Relaxed point defects in MgZnSeS (P3m1)

Each is one defect in a periodic cell, named by the atoms that it adds and removes. Nearby atoms may have rearranged, and its site needn't be the most stable one. Unless it was free, the lattice is the bulk crystal's, which may come from another functional.

Cr in place of one Mg atom (CrMg11S12Se12Zn12, charge +1, atomic moments summing to 2.6 μB), relaxed in r2SCAN:
48
Lattice="8.0343 0 -6.5249 -4.0172 6.9579 -6.5249 4.0172 6.9579 6.5249" pbc="T T T"
Se 6.002 3.494 -9.156
Se 0.034 6.966 -9.162
Se 6.025 10.417 -9.159
Se 4.04 6.969 -9.105
Mg 5.939 3.52 -6.572
Mg 0.012 6.962 -6.573
Mg 6.061 10.436 -6.568
Cr -3.95 6.992 -6.465
Mg 4.019 6.976 -6.498
S 3.984 2.341 -5.766
S 7.94 2.281 -5.822
S -2.065 5.749 -5.849
S 1.992 5.799 -5.781
S 6.027 5.803 -5.766
S -0.017 9.261 -5.783
S 4.032 9.317 -5.798
S 8.027 9.253 -5.779
S 6.158 12.836 -5.831
Zn 4.039 9.279 -3.466
Zn 8.01 2.312 -3.417
Zn 4.01 2.352 -3.429
Zn -2.016 5.816 -3.442
Zn 2.02 5.802 -3.442
Zn 6.035 5.805 -3.428
Zn 0.022 9.258 -3.447
Zn 8.018 9.268 -3.442
Zn 6.082 12.773 -3.423
Se 2.006 3.492 -2.571
Se 6.027 3.488 -2.6
Se -0.003 6.943 -2.624
Se 4.022 6.967 -2.607
Se 8.036 6.964 -2.573
Se 2.024 10.41 -2.599
Se 6.025 10.458 -2.62
Mg 2.001 3.48 0.013
Mg 6.012 3.483 -0.001
Mg -0.001 6.94 -0.018
Mg 4.032 6.928 -0.022
Mg 8.034 6.995 0.012
Mg 2.021 10.332 -0.02
Mg 5.997 10.439 -0.015
S 2.016 5.799 0.791
S 6.041 5.798 0.799
S 4.03 9.227 0.801
Zn 1.98 5.786 3.128
Zn 6.059 5.773 3.137
Zn 4.018 9.31 3.138
Se 4.031 6.956 4.1

Cr in place of one Mg atom (CrMg11S12Se12Zn12, charge +2, atomic moments summing to 1.9 μB), loosely relaxed in HSE06:
48
Lattice="8.0343 0 -6.5249 -4.0172 6.9579 -6.5249 4.0172 6.9579 6.5249" pbc="T T T"
Se 6.022 3.485 -9.166
Se 0.005 6.972 -9.158
Se 6.035 10.435 -9.162
Se 4.016 6.959 -9.043
Mg 5.971 3.468 -6.584
Mg 0.021 7.007 -6.576
Mg 6.052 10.391 -6.578
Mg 4.016 6.952 -6.431
S 8.024 2.125 -5.832
S 3.994 2.33 -5.789
S 1.962 5.786 -5.782
S 6.056 5.76 -5.787
S -2.177 5.908 -5.83
S 8.025 9.246 -5.786
S 0.027 9.286 -5.782
S 4.025 9.315 -5.785
S 6.211 12.844 -5.832
Zn 4.001 2.352 -3.455
Zn 8.036 2.278 -3.357
Zn 0.039 2.414 -3.419
Zn -2.041 5.833 -3.357
Zn 2.015 5.792 -3.441
Zn 6.049 5.809 -3.447
Zn 0.043 9.289 -3.447
Zn 4.01 9.29 -3.445
Zn 8.025 9.252 -3.45
Zn 2.076 12.682 -3.418
Zn 6.065 12.777 -3.359
Se 2.025 3.489 -2.561
Se 6.034 3.477 -2.638
Se -0.003 6.96 -2.634
Se 4.025 6.962 -2.619
Se 8.031 6.97 -2.556
Se 6.029 10.447 -2.633
Se 2.014 10.427 -2.549
Mg 2.059 3.472 0.005
Mg 6.037 3.491 -0.045
Mg 0.006 6.936 -0.041
Mg 4.019 6.95 -0.037
Mg 8.013 6.991 0.012
Mg 1.984 10.391 0.018
Mg 6.004 10.436 -0.038
S 2.017 5.788 0.778
S 6.026 5.802 0.787
S 4.01 9.261 0.785
Zn 1.915 5.785 3.099
Se 4.018 6.966 4.154
Cr 4.022 6.966 6.498

Cr in place of one Mg atom (CrMg11S12Se12Zn12, charge +1, atomic moments summing to 2.7 μB), relaxed in HSE06:
48
Lattice="8.0343 0 -6.5249 -4.0172 6.9579 -6.5249 4.0172 6.9579 6.5249" pbc="T T T"
Se 6.029 10.422 -9.154
Se 6.008 3.498 -9.148
Se 0.034 6.971 -9.147
Se 4.038 6.973 -9.098
Mg 5.945 3.519 -6.567
Mg 0.005 6.96 -6.564
Mg 6.061 10.426 -6.568
Cr -3.979 6.972 -6.501
Mg 4.015 6.975 -6.489
S -2.084 5.754 -5.865
S 3.983 2.339 -5.775
S 7.934 2.256 -5.835
S 1.991 5.794 -5.787
S 6.032 5.809 -5.777
S 8.027 9.241 -5.786
S -0.01 9.266 -5.793
S 4.029 9.317 -5.798
S 6.154 12.827 -5.839
Zn 0.038 9.28 -3.451
Zn 4.018 9.292 -3.456
Zn 8.017 2.305 -3.421
Zn 3.994 2.354 -3.432
Zn -2.028 5.819 -3.45
Zn 2.026 5.787 -3.438
Zn 6.049 5.82 -3.431
Zn 8.032 9.25 -3.443
Zn 6.085 12.784 -3.422
Se 6.026 3.49 -2.607
Se -0.002 6.948 -2.633
Se 4.025 6.97 -2.599
Se 2.02 10.421 -2.573
Se 6.032 10.456 -2.627
Se 2.011 3.494 -2.547
Se 8.038 6.965 -2.548
Mg 1.995 3.472 0.031
Mg 6.017 3.485 -0.018
Mg 0.006 6.933 -0.037
Mg 4.033 6.933 -0.016
Mg 8.031 6.989 0.03
Mg 2.019 10.336 0
Mg 5.998 10.438 -0.029
S 2.017 5.794 0.787
S 6.038 5.794 0.795
S 4.034 9.235 0.801
Zn 1.969 5.793 3.13
Zn 6.071 5.768 3.14
Zn 4.03 9.324 3.145
Se 4.035 6.957 4.092

Cr in place of one Mg atom (CrMg11S12Se12Zn12, atomic moments summing to 3.4 μB), relaxed in HSE06:
48
Lattice="8.0343 0 -6.5249 -4.0172 6.9579 -6.5249 4.0172 6.9579 6.5249" pbc="T T T"
Se 6.023 3.498 -9.13
Se 0.021 6.968 -9.133
Se 4.028 6.962 -9.144
Se 6.031 10.426 -9.128
Mg 6.018 3.479 -6.536
Mg 4.015 6.949 -6.546
Mg 0.023 6.962 -6.546
Mg 6.023 10.425 -6.538
Cr 8.027 13.906 -6.521
S 4 2.33 -5.785
S 8.03 2.326 -5.795
S -1.988 5.806 -5.816
S 2.016 5.786 -5.779
S 6.021 5.801 -5.783
S 0.01 9.275 -5.781
S 4.011 9.266 -5.789
S 8.03 9.261 -5.781
S 5.995 12.746 -5.801
Zn 8.032 2.319 -3.45
Zn -2.004 5.822 -3.466
Zn 6.05 12.765 -3.454
Zn 3.998 2.339 -3.438
Zn 2.022 5.788 -3.429
Zn 6.047 5.817 -3.435
Zn 0.035 9.296 -3.435
Zn 4.013 9.282 -3.443
Zn 8.043 9.265 -3.431
Se 2.012 3.486 -2.566
Se 6.024 3.487 -2.604
Se 0.01 6.966 -2.607
Se 4.025 6.962 -2.587
Se 8.038 6.964 -2.571
Se 2.025 10.435 -2.569
Se 6.028 10.439 -2.609
Mg 2.012 3.482 0.027
Mg 6.029 3.478 -0.019
Mg -0.002 6.944 -0.02
Mg 4.012 6.95 0.004
Mg 8.005 6.961 0.02
Mg 2.011 10.425 0.02
Mg 6.006 10.433 -0.023
S 2.003 5.805 0.776
S 6.009 5.783 0.774
S 4.019 9.264 0.774
Zn 2.005 5.802 3.127
Zn 6.042 5.788 3.125
Zn 4.029 9.289 3.128
Se 4.028 6.956 3.999

Cr in place of one Mg atom (CrMg11S12Se12Zn12, charge -1, atomic moments summing to 3.8 μB), loosely relaxed in HSE06:
48
Lattice="8.0343 0 -6.5249 -4.0172 6.9579 -6.5249 4.0172 6.9579 6.5249" pbc="T T T"
Se 6.043 3.476 -9.109
Se 0.003 6.956 -9.109
Se 4.023 6.962 -9.087
Se 6.035 10.45 -9.108
Mg 6.046 3.443 -6.514
Mg -0.04 6.947 -6.513
Mg 4.01 6.95 -6.513
Mg 8.021 6.943 -6.542
Mg 6.034 10.465 -6.509
S 4 2.32 -5.776
S 2 5.798 -5.773
S 6.017 5.786 -5.776
S 0.007 9.281 -5.774
S 4.017 9.269 -5.774
S 8.031 9.256 -5.771
S 8.033 2.35 -5.737
S -1.982 5.776 -5.743
S 5.999 12.738 -5.747
Zn 4.001 2.318 -3.425
Zn 8.047 2.309 -3.436
Zn -2.023 5.802 -3.443
Zn 2.016 5.789 -3.423
Zn 6.056 5.814 -3.429
Zn 0.019 9.304 -3.422
Zn 4.009 9.296 -3.427
Zn 8.055 9.271 -3.418
Zn 6.052 12.775 -3.446
Se 2 3.478 -2.595
Se 6.018 3.485 -2.594
Se 0.007 6.969 -2.594
Se 4.026 6.964 -2.594
Se 8.062 6.955 -2.595
Se 6.036 10.435 -2.587
Se 2.019 10.465 -2.595
Cr 0.005 0.003 -0.003
Mg 1.979 3.436 -0.001
Mg 6.032 3.472 -0.018
Mg 8.075 6.948 0.002
Mg 4.013 6.953 0.007
Mg 6.017 10.442 -0.015
Mg 1.983 10.472 0.002
S 1.996 5.778 0.705
S 6.036 5.793 0.711
S 4.003 9.286 0.707
Zn 2.044 5.813 3.058
Zn 6.012 5.827 3.066
Zn 4.027 9.259 3.059
Se 4.021 6.968 3.899

Cr in place of one Mg atom (CrMg11S12Se12Zn12, charge +4, atomic moments summing to 1.9 μB), loosely relaxed in HSE06:
48
Lattice="8.0343 0 -6.5249 -4.0172 6.9579 -6.5249 4.0172 6.9579 6.5249" pbc="T T T"
Se 6.021 3.496 -9.163
Se 0.027 6.988 -9.16
Se 6.025 10.415 -9.155
Se 4.029 6.95 -9.029
Mg 5.985 3.483 -6.572
Mg 0.037 7.019 -6.574
Mg 6.07 10.399 -6.57
Mg 1.997 3.49 -6.527
Mg 4.031 6.965 -6.41
S 8.023 2.116 -5.839
S 4.012 2.346 -5.793
S 1.975 5.801 -5.797
S 6.063 5.769 -5.791
S -2.166 5.916 -5.838
S 8.037 9.249 -5.79
S 0.038 9.29 -5.788
S 4.049 9.324 -5.783
S 6.22 12.847 -5.834
Zn 3.952 2.339 -3.487
Zn 1.98 5.772 -3.489
Zn 5.994 5.78 -3.488
Zn 7.997 9.212 -3.488
Zn 0.007 9.259 -3.481
Zn 3.958 9.276 -3.478
Zn 8.018 2.239 -3.4
Zn -2.071 5.83 -3.407
Zn 9.93 5.758 -3.444
Zn 6.06 12.784 -3.394
Se 6.052 3.482 -2.609
Se 0.007 6.95 -2.616
Se 4.032 6.976 -2.601
Se 6.045 10.46 -2.617
Se 2.042 3.516 -2.536
Se 8.013 6.954 -2.531
Se 2.02 10.428 -2.53
Mg 2.066 3.482 0.045
Mg 6.052 3.506 0.008
Mg 0.025 6.938 -0.013
Mg 4.026 6.958 0.004
Mg 1.999 10.395 0.049
Mg 8.022 6.998 0.055
S 2.027 5.794 0.785
S 6.032 5.816 0.794
S 4.026 9.271 0.79
Zn 6.071 5.722 3.093
Zn 4.048 9.354 3.09
Se 4.008 6.974 4.103
Cr 4.03 6.96 6.487

Cr in place of one Mg atom (CrMg11S12Se12Zn12, charge -2, atomic moments summing to 3.3 μB), loosely relaxed in HSE06:
48
Lattice="8.0343 0 -6.5249 -4.0172 6.9579 -6.5249 4.0172 6.9579 6.5249" pbc="T T T"
Se 6.056 3.48 -9.108
Se 0.01 6.95 -9.114
Se 4.036 6.966 -9.076
Se 6.034 10.452 -9.104
Cr 8.032 0.005 -6.527
Mg 6.036 3.449 -6.515
Mg -0.039 6.948 -6.524
Mg 8.015 6.944 -6.548
Mg 4 6.953 -6.516
Mg 6.026 10.458 -6.513
S 3.992 2.32 -5.775
S 1.991 5.793 -5.772
S 6.01 5.791 -5.778
S 0.003 9.28 -5.776
S 4.007 9.273 -5.776
S 8.028 9.255 -5.77
S 8.028 2.359 -5.738
S -1.98 5.773 -5.743
S 5.987 12.731 -5.747
Zn 4.012 2.314 -3.415
Zn 8.053 2.31 -3.427
Zn -2.017 5.803 -3.433
Zn 2.021 5.785 -3.416
Zn 6.056 5.817 -3.424
Zn 0.016 9.302 -3.418
Zn 4.012 9.293 -3.422
Zn 8.064 9.28 -3.41
Zn 6.063 12.783 -3.439
Se 2.007 3.47 -2.592
Se 6.032 3.486 -2.6
Se 0.008 6.966 -2.594
Se 4.029 6.964 -2.594
Se 8.063 6.963 -2.595
Se 6.043 10.445 -2.599
Se 2.018 10.46 -2.59
Mg 1.981 3.441 -0.003
Mg 6.024 3.47 -0.03
Mg 4.011 6.948 -0.004
Mg 8.065 6.949 0
Mg 6.016 10.443 -0.028
Mg 1.984 10.467 0
S 1.99 5.783 0.709
S 6.029 5.789 0.712
S 4.004 9.281 0.705
Zn 2.036 5.811 3.066
Zn 6.02 5.817 3.07
Zn 4.034 9.261 3.061
Se 4.025 6.964 3.889

V in place of one Zn atom (Mg12S12Se12VZn11, charge +3), loosely relaxed in r2SCAN:
48
Lattice="8.0343 0 -6.5249 -4.0172 6.9579 -6.5249 4.0172 6.9579 6.5249" pbc="T T T"
Se 4.017 7.107 -9.181
Se 5.92 10.368 -9.2
Se 6.028 3.477 -9.091
Se -0.027 6.938 -9.103
Mg 5.94 3.515 -6.531
Mg 0.007 6.927 -6.519
Mg 4.002 6.97 -6.403
Mg 2.02 10.439 -6.414
Mg 6.019 10.43 -6.421
S 4.003 2.313 -5.772
S -2.007 5.792 -5.761
S 2.011 5.781 -5.783
S 6.036 5.806 -5.799
S 0.003 9.254 -5.797
S 4.017 9.282 -5.751
S 8.034 9.291 -5.786
S 6.005 12.77 -5.801
S 8.031 2.323 -5.623
Zn 3.863 2.208 -3.493
Zn -1.836 5.723 -3.482
Zn 2.039 5.764 -3.458
Zn 6.041 5.985 -3.504
Zn 0.149 9.177 -3.499
Zn 8.033 9.318 -3.461
Zn 5.863 12.686 -3.506
V 8.041 2.326 -3.414
Zn 4.015 9.283 -3.405
Se 6.153 3.412 -2.664
Se 2.01 3.464 -2.564
Se 0.036 6.948 -2.576
Se 4.014 6.943 -2.593
Se 8.037 6.992 -2.587
Se 1.994 10.451 -2.586
Se 6.04 10.459 -2.589
Mg 2.085 3.528 -0.002
Mg 0.015 6.981 0.009
Mg 4.015 6.975 -0.003
Mg 8.001 6.963 -0.005
Mg 2.018 10.425 0.007
Mg 6.002 10.427 0.002
Mg 0.006 13.828 -0.001
S 6.009 5.799 0.733
S 2.007 5.805 0.756
S 4.011 9.273 0.767
Zn 1.996 5.976 3.037
Zn 5.993 5.784 3.057
Zn 4.011 9.26 3.08
Se 4.017 6.949 3.963

V in place of one Zn atom (Mg12S12Se12VZn11, charge +1, atomic moments summing to 1.8 μB), loosely relaxed in r2SCAN:
48
Lattice="8.0343 0 -6.5249 -4.0172 6.9579 -6.5249 4.0172 6.9579 6.5249" pbc="T T T"
Se 6.03 3.483 -9.109
Se -0.014 6.955 -9.116
Se 4.018 6.953 -9.123
Se 6.043 10.447 -9.12
Mg 5.986 3.491 -6.531
Mg 0.002 6.94 -6.526
Mg 4.006 6.955 -6.486
Mg 2.007 10.439 -6.491
Mg 6.023 10.432 -6.484
S 4.004 2.312 -5.777
S -2.009 5.789 -5.771
S 2.007 5.784 -5.772
S 6.028 5.801 -5.789
S -0.001 9.264 -5.786
S 4.011 9.274 -5.767
S 8.034 9.281 -5.775
S 6.011 12.761 -5.787
S 8.032 2.318 -5.739
Zn 3.974 2.284 -3.455
Zn 6.043 5.854 -3.462
Zn 0.044 9.243 -3.459
Zn 5.968 12.75 -3.461
V 8.044 2.324 -3.4
Zn -1.95 5.78 -3.447
Zn 2.03 5.786 -3.436
Zn 4.015 9.281 -3.419
Zn 8.033 9.306 -3.439
Se 2.013 3.47 -2.586
Se 6.021 3.484 -2.602
Se 0.02 6.952 -2.596
Se 4.028 6.952 -2.6
Se 8.036 6.98 -2.602
Se 2 10.44 -2.598
Se 6.024 10.458 -2.601
Mg 2.039 3.498 -0.009
Mg 0.003 6.967 -0.006
Mg 4.013 6.962 -0.007
Mg 8.015 6.956 -0.013
Mg 2.011 10.428 -0.005
Mg 6.011 10.429 -0.007
Mg 0.001 13.875 -0.007
S 2.005 5.801 0.75
S 6.015 5.798 0.749
S 4.011 9.272 0.761
Zn 6.016 5.795 3.084
Zn 2.005 5.857 3.073
Zn 4.016 9.274 3.093
Se 4.016 6.958 3.94

V in place of one Zn atom (Mg12S12Se12VZn11, charge -1, atomic moments summing to 3 μB), relaxed in r2SCAN:
48
Lattice="8.0343 0 -6.5249 -4.0172 6.9579 -6.5249 4.0172 6.9579 6.5249" pbc="T T T"
Se 6.022 3.462 -9.148
Se 4.046 6.926 -9.079
Se 0.027 6.978 -9.118
Se 6.048 10.448 -9.073
Mg 6.009 3.504 -6.56
Mg 2.002 3.481 -6.516
Mg 8.023 6.931 -6.521
Mg -0.015 6.97 -6.523
Mg 4.007 6.957 -6.527
Mg 6.017 10.429 -6.516
S 8.016 2.304 -6.056
S 4.014 2.323 -5.775
S -2.006 5.781 -5.772
S 1.99 5.802 -5.76
S 8.027 9.255 -5.764
S 6.03 12.749 -5.754
S 6.009 5.804 -5.749
S -0.01 9.28 -5.748
S 4.003 9.276 -5.748
V 8.022 2.333 -3.642
Zn 4.051 2.364 -3.426
Zn -2.027 5.787 -3.42
Zn 2.008 5.82 -3.416
Zn 6.006 5.791 -3.4
Zn -0.018 9.299 -3.399
Zn 4.009 9.294 -3.413
Zn 8.031 9.271 -3.421
Zn 6.081 12.763 -3.404
Se 2.019 3.495 -2.617
Se -0.007 6.956 -2.584
Se 4.004 6.988 -2.574
Se 8.031 6.958 -2.585
Se 2.011 10.45 -2.573
Se 6.024 10.433 -2.58
Se 5.996 3.525 -2.544
Mg 2.012 3.476 -0.026
Mg 6.011 3.479 0.005
Mg 4.015 6.948 0.013
Mg 8.048 6.958 0.001
Mg 2.004 10.421 0.014
Mg 0.007 13.883 -0.041
S 2.005 5.788 0.756
S 6.036 5.803 0.761
S 4.017 9.269 0.763
Zn 2.002 5.761 3.108
Zn 6.062 5.804 3.102
Zn 4.028 9.269 3.119
Se 4.028 6.931 3.893

V in place of one Zn atom (Mg12S12Se12VZn11, charge -3, atomic moments summing to 3 μB), relaxed in r2SCAN:
48
Lattice="8.0343 0 -6.5249 -4.0172 6.9579 -6.5249 4.0172 6.9579 6.5249" pbc="T T T"
V 4.441 9.103 -10.2
Se 6.034 3.605 -9.241
Se -0.008 6.944 -9.156
Se 3.891 6.863 -8.896
Se 6.097 10.636 -8.87
Mg 5.961 3.525 -6.717
Mg 0.006 6.947 -6.575
Mg 2.141 10.412 -6.625
Mg 4.01 6.928 -6.401
Mg 6.093 10.431 -6.386
S 7.909 2.342 -6.059
S -1.988 5.719 -5.916
S 0.115 9.287 -5.938
S 4.018 2.327 -5.784
S 1.978 5.763 -5.696
S 6.036 5.774 -5.721
S 8.07 9.198 -5.712
S 4.076 9.256 -5.685
S 6.076 12.764 -5.675
Zn -2.144 6.85 -3.839
Zn -0.936 8.921 -3.836
Zn 4.13 2.353 -3.418
Zn 6.11 5.697 -3.379
Zn 8.129 9.297 -3.366
Zn 2.035 12.643 -3.387
Zn 2.03 5.756 -3.331
Zn 3.969 9.271 -3.336
Zn 6.039 12.714 -3.33
Se 6.204 3.385 -2.67
Se 2.079 3.43 -2.574
Se 4.095 6.898 -2.559
Se 1.954 10.361 -2.623
Se 0.125 6.914 -2.489
Se 8.073 6.977 -2.548
Se 6.025 10.372 -2.547
Mg 2.009 10.351 -0.076
Mg 0.032 0.013 -0.01
Mg 0.027 6.888 0.018
Mg 4.051 6.894 0.026
Mg 8.1 6.949 0.037
Mg 6.007 10.419 0.03
Mg 1.988 3.393 0.068
S 6.089 5.758 0.749
S 2.047 5.747 0.806
S 4.023 9.219 0.76
Zn 2.076 5.828 3.156
Zn 3.983 9.325 3.152
Se 4.09 6.99 3.906

V in place of one Zn atom (Mg12S12Se12VZn11, charge -2, atomic moments summing to 3.4 μB), loosely relaxed in r2SCAN:
48
Lattice="8.0343 0 -6.5249 -4.0172 6.9579 -6.5249 4.0172 6.9579 6.5249" pbc="T T T"
Se 5.853 10.357 -9.19
Se 0.015 6.97 -9.093
Se 4.028 7.017 -9.142
Se 6.039 3.462 -9.009
Mg 4 6.955 -6.593
Mg 6.009 10.407 -6.623
Mg 8.023 6.922 -6.504
Mg -0.04 6.976 -6.51
Mg 2.031 10.465 -6.359
Mg 6.164 3.394 -6.235
S 3.959 2.322 -5.879
S 1.984 5.83 -5.778
S 5.987 5.828 -5.758
S 8.018 9.262 -5.766
S 6.026 12.701 -5.778
S -2 5.74 -5.732
S 0.032 9.27 -5.702
S 4.038 9.256 -5.736
V 7.493 2.413 -3.822
Zn 4.281 2.298 -3.55
Zn -2.068 5.763 -3.363
Zn 2.013 5.802 -3.425
Zn 6.05 5.799 -3.422
Zn -0.108 9.306 -3.368
Zn 4.018 9.302 -3.405
Zn 8.083 9.294 -3.4
Zn 6.088 12.825 -3.419
Se 2.107 3.449 -2.735
Se -0.008 6.942 -2.571
Se 4.006 7.004 -2.582
Se 8.067 6.962 -2.607
Se 1.984 10.446 -2.58
Se 6.037 10.455 -2.603
Se 5.878 3.674 -2.32
Mg 2.147 3.5 -0.148
Mg 4.041 6.968 0.008
Mg 8.072 6.96 -0.017
Mg 1.998 10.407 0.012
Mg 5.984 10.467 -0.016
Mg 0.016 13.847 -0.015
S 0.24 2.229 0.389
S 2.036 5.789 0.724
S 6.059 5.851 0.815
S 4.001 9.276 0.785
Zn 2.006 5.688 3.091
Zn 6.038 5.83 3.153
Zn 4.023 9.292 3.164
Se 3.99 6.918 3.898

V in place of one Zn atom (Mg12S12Se12VZn11, atomic moments summing to 2.5 μB), loosely relaxed in r2SCAN:
48
Lattice="8.0343 0 -6.5249 -4.0172 6.9579 -6.5249 4.0172 6.9579 6.5249" pbc="T T T"
Se 6.04 3.448 -9.107
Se 4.079 6.861 -9.126
Se 0.026 6.966 -9.129
Se 6.073 10.434 -9.127
Mg 6.033 3.474 -6.518
Mg 0.011 6.944 -6.534
Mg 4.018 6.938 -6.54
Mg 6.038 10.432 -6.539
S 4.011 2.321 -5.783
S 8.034 2.301 -5.771
S -1.991 5.772 -5.79
S 2.015 5.782 -5.772
S 6.03 5.802 -5.78
S -0.003 9.257 -5.768
S 4.009 9.276 -5.813
S 8.041 9.27 -5.777
S 6.024 12.747 -5.782
Zn -1.955 5.737 -3.456
Zn 5.988 5.908 -3.451
Zn 4.015 9.314 -3.465
Zn 3.959 2.326 -3.449
Zn 2.025 5.791 -3.429
Zn 0.031 9.264 -3.428
Zn 8.05 9.287 -3.435
Zn 6.048 12.738 -3.444
V 7.906 2.348 -3.335
Se 1.978 3.476 -2.584
Se 0.014 6.943 -2.601
Se 3.986 7.019 -2.598
Se 8.038 6.967 -2.603
Se 6.031 10.431 -2.606
Se 2.022 10.456 -2.607
Se 5.847 3.629 -2.54
Mg 2.006 3.466 0.013
Mg 5.998 3.502 0.038
Mg 0.01 6.951 -0.01
Mg 4.014 6.952 -0.008
Mg 8.04 6.96 -0.012
Mg 2.017 10.416 -0.019
Mg 6.019 10.427 -0.015
Mg 0.013 13.9 0.008
S 2.013 5.79 0.758
S 6.03 5.821 0.76
S 4.018 9.265 0.752
Zn 2.024 5.798 3.103
Zn 6.039 5.818 3.097
Zn 4.013 9.256 3.09
Se 4.029 6.954 3.943

V in place of one Zn atom (Mg12S12Se12VZn11, charge +2, atomic moments summing to 1 μB), loosely relaxed in r2SCAN:
48
Lattice="8.0343 0 -6.5249 -4.0172 6.9579 -6.5249 4.0172 6.9579 6.5249" pbc="T T T"
Se 4.054 7.014 -9.159
Se 6.041 3.479 -9.097
Se -0.029 6.934 -9.108
Se 5.982 10.397 -9.139
Mg 5.959 3.502 -6.53
Mg 0.006 6.93 -6.521
Mg 4.003 6.966 -6.457
Mg 2.014 10.436 -6.471
Mg 6.018 10.43 -6.462
Mg 8.033 13.851 -6.521
S 4.005 2.31 -5.764
S -2.005 5.791 -5.766
S 2.013 5.782 -5.781
S 6.032 5.808 -5.804
S 0.002 9.261 -5.805
S 4.011 9.279 -5.759
S 8.033 9.288 -5.781
S 6.006 12.764 -5.784
S 8.022 2.319 -5.667
Zn 3.912 2.233 -3.463
Zn -1.886 5.753 -3.461
Zn 2.039 5.778 -3.453
Zn 6.035 5.924 -3.491
Zn 0.095 9.218 -3.494
Zn 8.044 9.317 -3.454
Zn 5.911 12.715 -3.476
V 8.029 2.32 -3.391
Zn 4.013 9.287 -3.413
Se 6.076 3.479 -2.663
Se 2.016 3.472 -2.567
Se 0.036 6.959 -2.591
Se 4.019 6.957 -2.597
Se 8.033 6.991 -2.597
Se 1.994 10.443 -2.589
Se 6.04 10.457 -2.59
Mg 2.049 3.511 0.01
Mg 0.011 6.978 -0.002
Mg 4.016 6.968 -0.006
Mg 8.009 6.958 -0.009
Mg 2.015 10.428 0.006
Mg 6.009 10.427 0.004
S 6.012 5.793 0.736
S 2.007 5.806 0.753
S 4.013 9.271 0.768
Zn 5.995 5.78 3.065
Zn 1.994 5.916 3.055
Zn 4.021 9.264 3.09
Se 4.015 6.948 3.955

V in place of one Zn atom (Mg12S12Se12VZn11, charge +2, atomic moments summing to 1 μB), relaxed in HSE06:
48
Lattice="8.0343 0 -6.5249 -4.0172 6.9579 -6.5249 4.0172 6.9579 6.5249" pbc="T T T"
Se 4.018 7.025 -9.167
Se 5.965 10.404 -9.159
Se 6.037 3.477 -9.089
Se -0.027 6.955 -9.106
Mg 5.964 3.506 -6.52
Mg 0.008 6.935 -6.525
Mg 4.004 6.969 -6.454
Mg 2.016 10.439 -6.478
Mg 6.014 10.426 -6.455
S 4.001 2.318 -5.776
S -2.006 5.795 -5.776
S 2.013 5.782 -5.788
S 6.036 5.812 -5.805
S 0.003 9.268 -5.807
S 4.004 9.281 -5.766
S 8.032 9.287 -5.783
S 6.009 12.762 -5.798
S 8.031 2.315 -5.639
Zn 3.92 2.264 -3.466
Zn -1.879 5.749 -3.466
Zn 6.067 5.911 -3.483
Zn 0.097 9.231 -3.49
Zn 5.892 12.698 -3.478
V 8.052 2.303 -3.384
Zn 2.033 5.768 -3.446
Zn 3.987 9.278 -3.412
Zn 8.04 9.299 -3.443
Se 6.113 3.442 -2.645
Se 2.018 3.475 -2.552
Se 4.03 6.937 -2.598
Se 0.036 6.963 -2.594
Se 8.037 6.989 -2.569
Se 1.99 10.448 -2.573
Se 6.023 10.442 -2.595
Mg 2.051 3.514 0.016
Mg 0.008 6.982 -0.019
Mg 4.013 6.968 -0.011
Mg 8.006 6.959 0.007
Mg 2.013 10.428 0.014
Mg 6.006 10.43 -0.015
Mg 0.001 13.851 -0.011
S 1.998 5.808 0.746
S 6.008 5.792 0.731
S 4.015 9.274 0.755
Zn 6.008 5.773 3.068
Zn 1.978 5.919 3.055
Zn 4.037 9.285 3.085
Se 4.015 6.954 3.948

V in place of one Zn atom (Mg12S12Se12VZn11, charge +1, atomic moments summing to 1.8 μB), relaxed in HSE06:
48
Lattice="8.0343 0 -6.5249 -4.0172 6.9579 -6.5249 4.0172 6.9579 6.5249" pbc="T T T"
Se 6.034 3.477 -9.105
Se -0.012 6.961 -9.111
Se 4.021 6.964 -9.112
Se 6.035 10.445 -9.122
Mg 5.989 3.488 -6.529
Mg 0 6.939 -6.527
Mg 4.007 6.952 -6.477
Mg 2.006 10.436 -6.509
Mg 6.02 10.434 -6.482
S 4.003 2.318 -5.779
S -2.016 5.795 -5.778
S 2.006 5.78 -5.784
S 6.033 5.799 -5.79
S 0 9.267 -5.794
S 4.006 9.275 -5.781
S 8.03 9.275 -5.782
S 6.017 12.762 -5.784
S 8.03 2.312 -5.721
Zn 6.056 5.863 -3.454
Zn 0.063 9.267 -3.461
Zn 3.962 2.303 -3.448
V 8.054 2.315 -3.392
Zn -1.961 5.777 -3.446
Zn 2.023 5.776 -3.438
Zn 3.996 9.281 -3.426
Zn 8.041 9.284 -3.438
Zn 5.98 12.748 -3.446
Se 2.01 3.478 -2.565
Se 6.04 3.479 -2.613
Se 0.015 6.962 -2.604
Se 4.022 6.95 -2.597
Se 8.037 6.977 -2.573
Se 2.008 10.445 -2.576
Se 6.024 10.444 -2.605
Mg 2.03 3.494 0.007
Mg -0.001 6.967 -0.025
Mg 4.011 6.96 -0.008
Mg 8.016 6.956 0.01
Mg 2.007 10.429 0.011
Mg 6.011 10.429 -0.023
Mg -0.004 13.878 -0.024
S 1.996 5.801 0.74
S 6.013 5.79 0.737
S 4.014 9.273 0.746
Zn 6.025 5.781 3.08
Zn 1.986 5.865 3.069
Zn 4.035 9.288 3.084
Se 4.018 6.959 3.93
